Relaxed surfaces of TiTa3Si2 (F222)

Miller indices refer to the conventional cell with roughly a = 5.0 Å, b = 8.7 Å, c = 17.4 Å. A slab's termination, or an adsorbate's site, needn't be the most stable one. Unless it was free, the lattice is the bulk crystal's, which may come from another functional.

A (001) slab (8 Si, 12 Ta and 4 Ti atoms), relaxed in r2SCAN with the first 12 atoms held:
24
Lattice="5.0048 0 0 2.487 4.3431 0 0 0 31.039" pbc="T T F"
Ta 2.502 0 11.819
Si 1.243 2.172 12.64
Si 0 0 12.66
Ta 3.746 2.172 13.408
Ti 1.281 0.743 14.816
Ti 6.21 3.6 14.816
Ta 3.746 2.172 16.223
Si 0 0 16.971
Si 2.502 0 16.991
Ta 1.243 2.172 17.812
Ta 3.771 0.735 19.202
Ta 3.721 3.608 19.202
Ta 0 0 7.798
Si 1.243 2.172 8.108
Si 3.746 2.172 8.079
Ta 2.502 0 9.09
Ta 4.983 1.437 10.398
Ta 2.509 2.906 10.398
Ta 1.243 2.172 20.618
Si 2.502 0 21.399
Si 3.746 2.172 21.405
Ta 0 0 22.295
Ti 2.428 1.489 23.423
Ti 5.063 2.854 23.423

A (010) slab (12 Si, 18 Ta and 6 Ti atoms), relaxed in r2SCAN with the first 12 atoms held:
36
Lattice="5.0202 0 0 2.5101 8.7735 0 0 0 27.1072" pbc="T T F"
Ta 1.255 4.387 11.78
Ta 2.51 1.408 12.479
Si 5.02 2.155 12.479
Si 2.51 6.618 12.479
Ta 5.02 7.366 12.479
Ta 3.765 4.387 13.178
Ti 0 0 13.96
Si 3.765 2.175 14.644
Ta 1.255 2.996 14.644
Ta 6.275 5.777 14.644
Si 3.765 6.598 14.644
Ti 2.51 0 15.327
Ta 3.765 4.387 7.848
Si 2.406 2.143 7.944
Si 5.124 6.63 7.944
Ta 4.89 1.409 8.314
Ta 2.64 7.365 8.314
Ta 1.255 4.387 8.839
Ti 2.51 0 9.431
Si 1.287 2.169 10.308
Ta 3.766 2.95 10.28
Ta 3.764 5.823 10.28
Si 6.243 6.604 10.308
Ti 0 0 10.986
Ta 3.765 4.387 16.106
Ta 5.015 1.437 16.83
Si 2.479 2.166 16.808
Si 5.051 6.608 16.808
Ta 2.516 7.337 16.83
Ta 1.255 4.387 17.666
Ti 2.51 0 18.242
Ta 3.894 3.001 18.812
Ta 3.636 5.772 18.812
Si 1.355 2.198 19.156
Si 6.175 6.576 19.156
Ti 0 0 19.3

A (011) slab (12 Si, 18 Ta and 6 Ti atoms), relaxed in r2SCAN:
36
Lattice="5.0202 0 0 0 9.7837 0 0 0 25.322" pbc="T T F"
Ti 0.129 7.245 7.63
Si 5.011 0.035 7.657
Ta 3.687 2.397 7.684
Si 3.746 4.978 7.654
Ta 1.242 4.208 8.253
Ta 2.492 9.126 8.282
Ta 1.288 1.707 9.317
Ta 2.489 6.618 9.377
Si 4.995 5.906 9.736
Si 3.802 0.965 9.784
Ta 3.77 3.619 10.081
Ti 5.012 8.496 10.09
Ta 1.258 4.244 11.339
Ti 2.512 9.121 11.333
Si 2.502 1.935 11.689
Si 1.255 6.868 11.68
Ta 3.767 6.134 12.045
Ta 5.01 1.263 12.056
Ta 3.767 3.65 13.277
Ta 5.01 8.521 13.266
Si 1.255 2.916 13.642
Si 2.502 7.848 13.633
Ti 2.512 0.662 13.989
Ta 1.258 5.54 13.983
Ti 5.012 1.288 15.232
Ta 3.77 6.164 15.241
Si 3.802 8.819 15.538
Si 4.995 3.877 15.586
Ta 2.489 3.166 15.945
Ta 1.288 8.076 16.005
Ta 2.492 0.658 17.04
Ta 1.242 5.575 17.069
Ta 3.687 7.387 17.638
Ti 0.129 2.539 17.692
Si 3.746 4.806 17.668
Si 5.011 9.749 17.665

A (133) slab (20 Si, 30 Ta and 10 Ti atoms), relaxed in r2SCAN with the first 18 atoms held:
60
Lattice="8.6863 0 0 -2.1582 9.5427 0 0 0 25.7785" pbc="T T F"
Ti 7.284 2.94 10.903
Si 2.194 0.479 11.175
Ta 4.37 4.247 11.427
Ta 0.027 5.708 12.051
Si 2.203 9.511 12.318
Ta 0.018 0.674 12.62
Ta 2.933 6.978 12.616
Ta 5.806 6.994 12.58
Si 2.194 4.442 12.871
Si 6.537 4.461 12.879
Ti 5.79 1.982 13.143
Ta 0.027 8.264 13.145
Ti 2.932 1.956 13.204
Si 4.37 9.038 13.476
Ta 0.018 3.263 13.727
Ta 4.361 4.723 14.352
Si 6.537 8.527 14.618
Ta 1.454 6.009 14.881
Si 4.321 1.964 7.612
Ta 0.041 7.736 7.815
Si 2.216 6.399 8.108
Si 6.556 6.378 8.091
Ta 0.188 2.668 8.237
Ta 5.835 8.853 8.177
Ta 2.845 8.961 8.186
Ta 2.195 0.818 8.584
Si 6.555 1.496 8.684
Ti 2.884 3.806 8.677
Ti 5.72 3.964 8.688
Ta 0.027 5.214 9.152
Ta 4.391 6.656 9.57
Si -0.008 0.938 10.064
Ta 4.414 1.686 10.303
Ta -1.406 7.944 10.282
Ta 1.479 7.958 10.268
Si 6.535 5.444 10.569
Si 2.22 5.458 10.556
Ta 4.353 9.236 10.805
Ti 1.442 2.957 10.864
Ta 7.243 6 14.901
Ta 2.201 9.255 14.966
Si 2.2 3.453 15.165
Si 6.516 3.452 15.204
Ti 1.423 1.002 15.479
Ti 7.294 0.997 15.5
Ta 4.304 7.274 15.472
Si 0.037 8.061 15.728
Ta 4.353 2.303 16.163
Ta 0.043 3.729 16.643
Ta 2.992 4.986 17.071
Si 2.166 7.491 17.128
Ta 5.852 5.104 17.158
Ta 6.516 8.135 17.175
Ta -0.146 6.268 17.528
Ti 3.768 9.513 17.526
Si 6.526 2.523 17.634
Ti 2.82 0.049 17.653
Si 2.206 2.529 17.66
Ta 0.033 1.219 17.927
Si 4.392 6.994 18.164

A (101) slab (20 Si, 30 Ta and 10 Ti atoms), relaxed in r2SCAN:
60
Lattice="8.6596 0 0 0 9.1255 0 0 0 25.7695" pbc="T T F"
Si 0.001 1.341 7.348
Si 2.154 5.922 7.355
Ta 4.508 0.556 7.89
Ta 6.343 5.114 7.9
Ta 0.657 3.782 8.209
Ta 3.651 3.992 8.173
Ti 1.508 8.351 8.229
Ti 7.168 8.567 8.177
Si 2.231 1.726 8.448
Si 8.606 6.328 8.409
Ta 6.547 2.419 8.468
Ta 4.273 6.98 8.471
Si 4.333 2.097 9.893
Si 6.484 6.72 9.876
Ta 0.072 1.345 10.049
Ta 2.086 5.905 10.051
Ti 2.85 0.05 10.465
Ti 5.781 0.007 10.5
Ta 5.03 4.573 10.5
Ta 7.98 4.632 10.465
Ta 2.166 3.196 10.812
Ta -0.001 7.759 10.817
Si 6.52 2.44 11.08
Si 4.307 7.046 11.065
Si 0.011 2.761 12.288
Si 2.151 7.377 12.276
Ta 4.329 2.041 12.515
Ta 6.497 6.583 12.506
Ti 1.504 0.69 12.885
Ti 7.191 0.69 12.885
Ta 0.686 5.253 12.885
Ta 3.608 5.253 12.885
Ta 6.497 3.924 13.264
Ta 4.329 8.465 13.255
Si 2.151 3.129 13.493
Si 0.011 7.745 13.482
Si 4.307 3.46 14.704
Si 6.52 8.066 14.689
Ta -0.001 2.747 14.952
Ta 2.166 7.31 14.958
Ti 2.85 1.331 15.305
Ti 5.781 1.374 15.27
Ta 5.03 5.934 15.269
Ta 7.98 5.874 15.305
Ta 0.072 0.036 15.72
Ta 2.086 4.602 15.718
Si 6.484 3.787 15.894
Si 4.333 8.41 15.877
Ta 4.273 3.526 17.299
Ta 6.547 8.088 17.301
Si 2.231 8.78 17.321
Si 8.606 4.179 17.36
Ti 1.508 2.155 17.541
Ti 7.168 1.939 17.592
Ta 3.651 6.515 17.596
Ta 0.657 6.724 17.56
Ta 4.508 0.824 17.88
Ta 6.343 5.392 17.869
Si 0.001 0.04 18.422
Si 2.154 4.584 18.414

A (012) slab (16 Si, 24 Ta and 8 Ti atoms), relaxed in r2SCAN:
48
Lattice="5.0202 0 0 2.5101 12.3273 0 0 0 27.2515" pbc="T T F"
Si 6.246 9.41 7.345
Ta 6.233 6.953 8.154
Ta 3.8 8.871 8.156
Ta 5.04 11.46 8.595
Ti 4.955 1.26 8.682
Si 2.52 4.665 8.838
Si 2.513 11.004 8.78
Ti 2.548 2.176 9.557
Ta 5.04 4.174 9.588
Ta 3.799 6.803 9.88
Ta 6.282 8.935 10.017
Si 1.237 0.129 10.552
Si 1.29 6.24 10.578
Ta 3.752 9.875 11.013
Ta 6.278 11.826 11.078
Ta 5.008 2.229 11.511
Ti 2.512 4.21 11.583
Si 2.506 1.646 12.072
Si 5.011 7.773 12.077
Ti 5.025 5.203 12.588
Ta 2.504 7.231 12.646
Ta 6.266 9.893 13.076
Ta 3.773 11.909 13.147
Si 3.756 3.183 13.627
Si 3.756 9.306 13.624
Ta 3.773 0.58 14.104
Ta 1.246 2.595 14.175
Ta 2.504 5.257 14.605
Ti 5.025 7.286 14.664
Si 5.011 4.716 15.175
Si 2.506 10.842 15.179
Ti 2.512 8.278 15.669
Ta 5.008 10.259 15.74
Ta 1.258 0.662 16.174
Ta 3.752 2.614 16.238
Si 3.747 0.032 16.7
Si 1.29 6.249 16.674
Ta 1.262 3.553 17.235
Ta 3.799 5.685 17.371
Ta 5.04 8.315 17.664
Ti 2.548 10.313 17.695
Si 2.52 7.824 18.414
Si 2.513 1.484 18.472
Ti 4.955 11.229 18.57
Ta 5.04 1.029 18.656
Ta 3.8 3.617 19.096
Ta 1.213 5.535 19.097
Si 1.226 3.079 19.906

A (111) slab (12 Si, 18 Ta and 6 Ti atoms), relaxed in r2SCAN with the first 12 atoms held:
36
Lattice="5.0048 0 0 1.2589 9.0382 0 0 0 26.8711" pbc="T T F"
Ta 5.005 1.367 11.666
Ta 1.234 4.435 11.668
Si 2.502 2.112 11.85
Ti 3.723 8.695 12.714
Si 2.502 6.405 12.913
Si 5.005 6.425 12.918
Ta 3.771 4.082 13.095
Si 3.746 1.57 13.953
Ta 1.243 2.387 14.155
Ti 1.281 8.338 14.157
Ta 1.243 5.086 14.824
Ta 3.746 6.628 15.205
Si 5.156 3.135 7.452
Ta 2.659 2.543 7.674
Ta 3.722 5.271 7.74
Si 2.486 7.48 8.54
Si 4.98 7.47 8.56
Ti 4.939 0.79 8.671
Ta 1.253 5.16 8.918
Si 1.271 2.644 9.756
Ti 2.501 0.32 9.895
Ta 3.808 3.424 9.922
Ta 3.748 6.175 10.585
Ta 1.249 7.676 10.936
Ta 2.523 0.34 15.931
Ta 3.702 3.363 15.915
Si 5.046 1.072 16.097
Ti 1.207 7.627 16.938
Si 2.484 5.383 17.066
Si 4.984 5.361 17.063
Ta 1.242 3.052 17.525
Si 1.171 0.504 18.349
Ta 3.633 1.357 18.267
Ti 3.733 7.221 18.321
Ta 3.734 4.073 18.857
Ta 1.234 5.637 19.214

A (013) slab (20 Si, 30 Ta and 10 Ti atoms), relaxed in r2SCAN:
60
Lattice="5.0202 0 0 0 15.6748 0 0 0 25.8354" pbc="T T F"
Si 1.256 6.732 7.361
Si 0.009 14.558 7.415
Ti 2.419 11.092 7.823
Ta 3.821 3.216 7.87
Ta 1.223 1.257 8.133
Ta 3.815 6.3 8.175
Ta 0.031 9 8.178
Ta 2.435 14.159 8.23
Si 2.528 8.569 8.434
Si 3.751 0.705 8.48
Ta 1.272 4.373 8.496
Ti 0.031 12.221 8.501
Si 3.767 10.388 9.877
Si 2.506 2.492 9.956
Ta 1.25 6.821 10.067
Ti 0.008 14.67 10.098
Ta 3.768 4.771 10.405
Ta 2.501 12.627 10.442
Ta 4.999 2.037 10.519
Ta 1.285 9.881 10.513
Ti 2.528 0.077 10.848
Ta 3.75 7.951 10.848
Si 1.256 4.316 11.112
Si 5.018 12.188 11.084
Si 0.002 6.127 12.33
Si 1.248 13.996 12.313
Ta 3.768 10.367 12.537
Ti 2.512 2.549 12.553
Ta 0.001 0.537 12.894
Ta 2.511 5.696 12.941
Ta 1.249 8.389 12.854
Ta 3.759 13.519 12.982
Ti 0.002 3.685 13.282
Ta 1.258 11.541 13.299
Si 2.512 0.107 13.505
Si 3.758 7.912 13.523
Si 3.766 1.917 14.724
Si 2.508 9.72 14.751
Ti 0.018 6.157 14.988
Ta 1.24 13.958 14.987
Ta 2.489 4.197 15.317
Ta 3.795 12.027 15.323
Ta 1.258 1.462 15.43
Ta 5.011 9.281 15.393
Ti 2.518 7.238 15.737
Ta 3.761 15.087 15.768
Si 5.016 3.741 15.879
Si 1.257 11.52 15.958
Ta 3.782 1.86 17.339
Ti 2.542 9.687 17.334
Si 1.241 5.528 17.356
Si 0.018 13.339 17.402
Ta 4.945 7.749 17.605
Ta 3.733 4.976 17.702
Ta 2.541 12.908 17.658
Ta 1.305 15.608 17.66
Ta 1.311 3.017 17.965
Ti 4.929 10.817 18.013
Si 2.519 7.35 18.42
Si 3.766 15.176 18.474

A (100) slab (20 Si, 30 Ta and 10 Ti atoms), relaxed in r2SCAN with the first 24 atoms held:
60
Lattice="8.6596 0 0 4.3298 8.7735 0 0 0 26.1954" pbc="T T F"
Si 2.165 2.175 11.215
Ta 6.495 2.996 11.215
Ta 3.631 4.387 11.215
Ta 9.359 4.387 11.215
Ta 6.495 5.777 11.215
Si 10.824 6.598 11.215
Ti 2.849 0 12.47
Ti 5.811 0 12.47
Ta 8.66 1.408 12.47
Si 4.33 2.155 12.47
Si 8.66 6.618 12.47
Ta 4.33 7.366 12.47
Si 6.495 2.175 13.725
Ta 2.165 2.996 13.725
Ta 5.029 4.387 13.725
Ta 7.961 4.387 13.725
Ta 10.824 5.777 13.725
Si 6.495 6.598 13.725
Ti 1.481 0 14.98
Ti 7.178 0 14.98
Ta 4.33 1.408 14.98
Si 8.66 2.155 14.98
Si 4.33 6.618 14.98
Ta 8.66 7.366 14.98
Si 4.295 2.154 7.362
Si 8.694 6.619 7.362
Ti 2.838 0.112 7.628
Ta 8.751 1.264 7.634
Ta 4.239 7.51 7.634
Ti 10.151 8.661 7.628
Si 6.5 2.256 8.557
Si 6.489 6.517 8.557
Ta 2.201 2.913 8.723
Ta 10.789 5.861 8.723
Ta 4.932 4.35 8.751
Ta 8.058 4.424 8.751
Ti 7.176 0.051 9.996
Ta 4.365 1.404 9.95
Si 8.659 2.167 9.987
Si 4.331 6.606 9.987
Ta 8.624 7.37 9.95
Ti 5.813 8.723 9.996
Si 2.152 2.167 16.224
Ta 3.661 4.312 16.188
Ta 9.328 4.462 16.188
Si 10.838 6.607 16.224
Ta 6.446 2.971 16.253
Ta 6.543 5.802 16.253
Ti 5.936 0.042 17.487
Ta 8.599 1.485 17.484
Ta 4.39 7.289 17.484
Ti 7.053 8.731 17.487
Si 4.33 2.084 17.657
Si 8.659 6.69 17.657
Ta 2.09 3.136 18.585
Ta 7.994 4.277 18.587
Ta 4.996 4.496 18.587
Ta 10.899 5.637 18.585
Si 6.5 2.234 18.85
Si 6.49 6.539 18.85

A (131) slab (20 Si, 30 Ta and 10 Ti atoms), relaxed in r2SCAN with the first 20 atoms held:
60
Lattice="8.6863 0 0 2.176 8.8623 0 0 0 26.678" pbc="T T F"
Ta 8.677 2.613 11.285
Ta 2.898 3.987 11.5
Ta 5.771 3.992 11.462
Ta 8.677 5.366 11.677
Si 4.334 6.199 11.796
Si 2.158 1.604 12.405
Si 6.501 1.624 12.407
Si 6.501 6.002 13.032
Ta 2.158 6.762 13.14
Ti 7.93 8.16 13.306
Ti 5.073 8.151 13.372
Ta 8.669 0.687 13.538
Ta 4.325 2.26 13.762
Ta 1.419 3.639 13.939
Ta 7.232 3.633 13.978
Ta 4.325 5.013 14.155
Si 8.669 5.846 14.273
Si 2.149 1.27 14.885
Si 6.492 1.25 14.882
Si 2.149 5.649 15.509
Si 2.176 2.282 7.578
Si 6.474 2.32 7.554
Si 6.445 6.724 7.973
Ta 2.309 7.58 8.396
Ti 5.695 0.043 8.472
Ti 5.019 8.762 8.517
Ta 8.661 1.428 8.642
Ta 4.315 2.944 8.858
Ta 7.158 4.369 9.021
Ta 1.416 4.292 9.071
Si 8.685 6.518 9.117
Ta 4.353 5.8 9.22
Si 6.498 1.969 9.945
Si 2.167 1.946 9.958
Si 2.148 6.328 10.579
Ta 6.55 7.1 10.646
Ti 3.57 8.501 10.855
Ti 9.381 8.455 10.858
Ta 4.34 1.014 11.066
Ta 6.502 6.384 15.687
Ti 3.587 7.822 15.823
Ti 9.425 7.815 15.86
Ta 4.307 0.344 16.007
Ta 8.659 1.882 16.232
Ta 2.873 3.288 16.422
Ta 5.819 3.339 16.431
Ta 8.631 4.682 16.671
Si 4.33 5.491 16.744
Si 2.152 0.917 17.417
Si 6.458 0.9 17.374
Ta 2.132 6.019 18.076
Si 6.513 5.293 18.236
Ti 7.995 7.397 18.162
Ti 5.047 7.48 18.226
Ta 8.642 0.004 18.332
Ta 4.325 1.559 18.66
Ta 7.312 2.833 18.793
Ta 1.469 3.019 18.795
Ta 4.233 4.104 18.898
Si 8.731 5.085 19.326

A (113) slab (12 Si, 18 Ta and 6 Ti atoms), relaxed in r2SCAN with the first 14 atoms held:
36
Lattice="5.0048 0 0 -1.228 10.9277 0 0 0 24.9801" pbc="T T F"
Ta 3.777 9.797 10.556
Si 1.259 3.025 10.937
Ta 1.284 5.673 11.114
Ta 3.761 3.7 11.438
Si 0.015 7.887 11.842
Si 2.518 7.903 11.854
Ta 0 1.13 12.235
Ti 1.236 10.076 12.543
Si 2.502 1.747 12.693
Ta 3.761 5.933 13.096
Ta 1.234 3.96 13.421
Ti 3.799 9.19 13.736
Ta 1.259 7.208 14.043
Si 3.746 0.436 14.424
Si 3.752 5.681 7.383
Ta 3.767 8.235 7.919
Ta 1.334 6.289 8.146
Si -0.029 10.547 8.293
Si 2.56 10.534 8.28
Ta 2.537 3.8 8.87
Si 0.021 4.268 9.04
Ti -0.056 1.705 9.237
Ta 1.278 8.614 9.518
Ta 3.774 6.455 9.969
Ti 2.511 0.798 10.199
Ta 3.773 3.084 14.572
Ta 1.262 1.12 14.984
Si -0.007 5.305 15.31
Si 2.514 5.302 15.303
Ta 1.253 9.411 15.68
Ti 3.77 7.508 15.934
Si 3.745 10.099 16.325
Ta 1.246 3.383 16.584
Ta 3.672 1.607 16.793
Ti 1.259 6.644 17.072
Ta 3.748 4.362 17.353

A (112) slab (24 Si, 36 Ta and 12 Ti atoms), relaxed in r2SCAN with the first 24 atoms held:
72
Lattice="5.0048 0 0 0.0309 19.5793 0 0 0 25.3432" pbc="T T F"
Ta 0.015 4.612 11.342
Ti 4.982 1.293 11.391
Ta 3.777 9.491 11.35
Ta 1.265 15.974 11.384
Si 1.274 8.803 11.691
Si 0.031 13.648 11.716
Si 2.533 13.666 11.706
Si 1.29 18.611 11.682
Ta 2.518 3.189 12.047
Ta 2.542 6.495 12.013
Ti 1.312 11.387 12.006
Ta 3.792 17.857 12.055
Ta 2.518 0.665 13.296
Ta 5.011 7.148 13.33
Ti 3.754 12.046 13.337
Ta 3.792 15.365 13.288
Si 0.031 9.785 13.628
Si 0.046 19.556 13.637
Si 1.274 4.84 13.653
Si 3.777 4.822 13.662
Ti 0.053 2.561 13.952
Ta 2.533 9.031 14.001
Ta 1.29 13.942 13.993
Ta 1.314 17.248 13.959
Ta 2.489 2.674 7.588
Si 3.72 6.754 7.621
Ti 2.475 19.179 7.607
Ta 1.184 7.331 7.674
Si 3.729 16.671 7.661
Si 2.607 11.657 7.762
Si 5.015 11.662 7.762
Ta 3.817 14.012 7.779
Ta 5.006 1.335 8.216
Ta 0.025 4.521 8.175
Ti 3.869 9.367 8.294
Ta 1.215 15.902 8.323
Ta 1.295 13.356 9.298
Ta 2.459 5.207 9.396
Ti 1.297 10.113 9.374
Ta 0.032 18.362 9.362
Si 2.536 17.648 9.71
Si 1.261 2.892 9.817
Si 3.756 2.922 9.801
Si 2.518 7.822 9.756
Ti 2.541 0.647 10.077
Ta 4.995 7.111 10.078
Ta 3.793 11.985 10.136
Ta 3.804 15.38 10.083
Ta 2.523 6.547 15.206
Ta 3.784 17.894 15.231
Ti 2.499 3.173 15.26
Ta 1.308 11.444 15.289
Si 3.788 10.761 15.544
Si 3.753 0.943 15.59
Si 0.038 15.58 15.596
Si 2.55 15.573 15.604
Ta 0.025 8.415 15.945
Ti 3.814 13.313 15.93
Ta 1.245 0.189 16.004
Ta 0.03 5.174 16.006
Ta 0.092 2.617 16.995
Ta 2.478 9.175 17.081
Ti 1.285 13.872 17.133
Ta 1.299 17.261 17.179
Ti 2.513 4.535 17.57
Si 1.327 6.848 17.596
Si 3.715 6.842 17.591
Si 2.587 1.884 17.65
Ta 0.144 10.909 17.67
Si 2.608 11.738 17.728
Ta 3.835 18.935 17.702
Ta 3.808 16.147 17.78

A (130) slab (36 Si, 54 Ta and 18 Ti atoms), relaxed in r2SCAN:
108
Lattice="8.6863 0 0 0 17.547 0 0 0 24.9753" pbc="T T F"
Si 8.629 6.536 7.374
Si 4.288 15.403 7.374
Ti 5.696 0.101 7.597
Ta 0.06 1.439 7.604
Ta 4.365 2.986 7.556
Ta 1.372 4.268 7.595
Ta 7.188 4.435 7.603
Si 0.026 10.975 7.602
Si 4.318 10.962 7.582
Ti 2.829 17.466 7.629
Ta 4.432 5.54 7.67
Ta 0.117 16.365 7.685
Si 2.151 6.624 8.51
Si 6.506 15.354 8.529
Si 2.22 2.161 8.739
Si 6.55 2.183 8.706
Ti 3.697 8.755 8.734
Ta 5.015 13.199 8.739
Ta 2.201 14.674 8.748
Ta 6.553 7.275 8.76
Ti 0.64 8.711 8.771
Ta 6.521 10.202 8.771
Ta 2.172 11.794 8.808
Ta 7.944 13.142 8.829
Ti 1.421 0.015 9.995
Ta 4.381 1.421 9.989
Ta 0.025 2.982 10.003
Ta 2.85 4.446 9.995
Ta 5.8 4.383 10.006
Ta 0.033 5.805 9.958
Si 4.348 6.61 10.003
Si 0.023 10.912 9.994
Si 4.348 10.931 9.979
Si 8.677 15.369 10.015
Ta 4.378 16.152 9.963
Ti 7.217 17.515 9.977
Si 2.188 2.162 11.237
Si 6.531 2.17 11.234
Ta 2.165 7.338 11.177
Ti 7.932 8.765 11.191
Ta 2.192 10.16 11.234
Ta 6.531 11.771 11.21
Ta 3.63 13.176 11.196
Ta 6.493 14.582 11.192
Si 6.516 6.591 11.27
Ti 5.084 8.774 11.262
Ta 0.75 13.148 11.26
Si 2.178 15.4 11.261
Ti 5.769 0.013 12.44
Ti 2.918 0.013 12.535
Ta 0 1.408 12.488
Ta 4.343 2.99 12.488
Ta 1.425 4.369 12.462
Ta 7.261 4.369 12.513
Ta 4.343 5.744 12.488
Si 0 6.606 12.488
Si 0 10.911 12.488
Si 4.343 10.971 12.488
Si 4.343 15.394 12.488
Ta 0 16.167 12.488
Si 2.156 2.17 13.741
Si 6.498 2.162 13.738
Si 2.171 6.591 13.706
Ti 3.603 8.774 13.714
Ta 6.495 10.16 13.741
Ta 7.936 13.148 13.715
Si 6.508 15.4 13.714
Ta 6.522 7.338 13.799
Ti 0.754 8.765 13.784
Ta 2.155 11.771 13.765
Ta 5.056 13.176 13.78
Ta 2.193 14.582 13.783
Ti 7.266 0.015 14.98
Ta 4.306 1.421 14.986
Ta 8.661 2.982 14.972
Ta 2.887 4.383 14.969
Ta 5.836 4.446 14.981
Ta 8.654 5.805 15.017
Si 4.338 6.61 14.972
Si 4.338 10.931 14.997
Si 8.663 10.912 14.982
Si 0.009 15.369 14.96
Ta 4.308 16.152 15.013
Ti 1.47 17.515 14.998
Ta 0.742 13.142 16.146
Si 6.467 2.161 16.237
Ta 2.133 7.275 16.216
Ti 8.046 8.711 16.205
Ti 4.989 8.755 16.241
Ta 2.165 10.202 16.204
Ta 6.514 11.794 16.167
Ta 3.671 13.199 16.236
Ta 6.485 14.674 16.227
Si 2.137 2.183 16.269
Si 2.18 15.354 16.446
Si 6.535 6.624 16.466
Ta 4.255 5.54 17.305
Ta 8.569 16.365 17.29
Ti 5.857 17.466 17.346
Ti 2.99 0.101 17.379
Ta 8.626 1.439 17.371
Ta 4.321 2.986 17.419
Ta 7.314 4.268 17.38
Ta 1.499 4.435 17.372
Si 4.369 10.962 17.393
Si 8.661 10.975 17.373
Si 0.057 6.536 17.601
Si 4.399 15.403 17.601

A (100) slab (40 Si, 60 Ta and 20 Ti atoms), relaxed in r2SCAN:
120
Lattice="8.6596 0 0 0 17.547 0 0 0 27.4504" pbc="T T F"
Si 6.508 2.213 7.364
Si 6.481 6.56 7.364
Ta 2.278 3.14 7.627
Ta 5.006 4.254 7.641
Ta 7.984 4.519 7.641
Ta 2.052 5.634 7.627
Si 0.035 2.121 8.534
Si 4.295 6.652 8.534
Si 4.3 10.898 8.589
Si 0.029 15.423 8.589
Ta 4.394 1.497 8.738
Ta 8.596 7.277 8.738
Ti 7.15 0.125 8.845
Ti 5.839 8.649 8.845
Ti 2.809 8.841 8.84
Ti 1.521 17.479 8.84
Ta 0.156 10.031 8.883
Ta 4.173 16.29 8.883
Si 6.525 11.002 9.748
Si 6.464 15.319 9.748
Ta 2.206 11.669 9.946
Ta 2.124 14.651 9.946
Si 2.189 2.185 10.002
Ta 6.571 2.979 9.962
Ta 6.419 5.795 9.962
Si 2.141 6.589 10.002
Ta 4.963 13.11 9.974
Ta 8.026 13.21 9.974
Ta 0.666 4.31 10.052
Ta 3.664 4.464 10.052
Ti 2.882 0.007 11.235
Ta 0.016 1.414 11.202
Si 4.352 2.178 11.243
Si 8.637 6.596 11.243
Ta 4.314 7.36 11.202
Ti 1.448 8.766 11.235
Ti 7.171 8.812 11.216
Ta 4.373 10.173 11.173
Si 8.652 10.952 11.221
Si 4.337 15.368 11.221
Ta 8.617 16.148 11.173
Ti 5.818 17.508 11.216
Si 2.168 10.936 12.45
Ta 6.469 11.763 12.396
Ta 3.626 13.143 12.416
Ta 0.704 13.178 12.416
Ta 6.521 14.558 12.396
Si 2.162 15.384 12.45
Si 6.512 2.177 12.5
Ta 2.169 3.007 12.521
Ta 5.038 4.377 12.536
Ta 7.951 4.397 12.536
Ta 2.161 5.767 12.521
Si 6.477 6.597 12.5
Ti 1.475 0 13.725
Ti 7.178 0 13.725
Ta 4.339 1.404 13.733
Ta 8.65 7.37 13.733
Ti 2.855 8.773 13.725
Ti 5.811 8.773 13.725
Ta 8.65 10.177 13.718
Si 4.331 10.921 13.7
Si 8.658 15.4 13.7
Ta 4.339 16.143 13.718
Si 8.658 2.147 13.751
Si 4.331 6.626 13.751
Ta 2.161 11.78 14.929
Ta 5.038 13.17 14.915
Ta 7.951 13.15 14.915
Ta 2.169 14.54 14.929
Si 2.162 2.163 15.001
Ta 0.704 4.369 15.034
Ta 3.626 4.404 15.034
Si 2.168 6.611 15.001
Si 6.477 10.95 14.951
Si 6.512 15.37 14.951
Ta 6.521 2.989 15.055
Ta 6.469 5.784 15.055
Ti 5.818 0.039 16.235
Si 4.337 2.179 16.23
Si 8.652 6.595 16.23
Ti 7.171 8.735 16.235
Ti 1.448 8.781 16.216
Ta 4.314 10.187 16.249
Si 8.637 10.951 16.208
Si 4.352 15.369 16.208
Ta 0.016 16.133 16.249
Ti 2.882 17.54 16.216
Ta 8.617 1.399 16.278
Ta 4.373 7.374 16.278
Si 2.141 10.958 17.448
Ta 3.664 13.083 17.398
Ta 0.666 13.237 17.398
Si 2.189 15.362 17.448
Ta 2.124 2.896 17.504
Ta 8.026 4.337 17.476
Ta 4.963 4.437 17.476
Ta 2.206 5.878 17.504
Ta 6.419 11.752 17.488
Ta 6.571 14.568 17.488
Si 6.464 2.228 17.703
Si 6.525 6.545 17.703
Ti 1.521 0.068 18.61
Ta 4.173 1.257 18.568
Ta 0.156 7.516 18.568
Ti 2.809 8.706 18.61
Ti 5.839 8.898 18.605
Ti 7.15 17.422 18.605
Ta 8.596 10.27 18.713
Ta 4.394 16.05 18.713
Si 0.029 2.124 18.862
Si 4.3 6.649 18.862
Si 4.295 10.895 18.917
Si 0.035 15.426 18.917
Ta 2.052 11.913 19.823
Ta 7.984 13.028 19.809
Ta 5.006 13.293 19.809
Ta 2.278 14.407 19.823
Si 6.481 10.987 20.086
Si 6.508 15.334 20.086
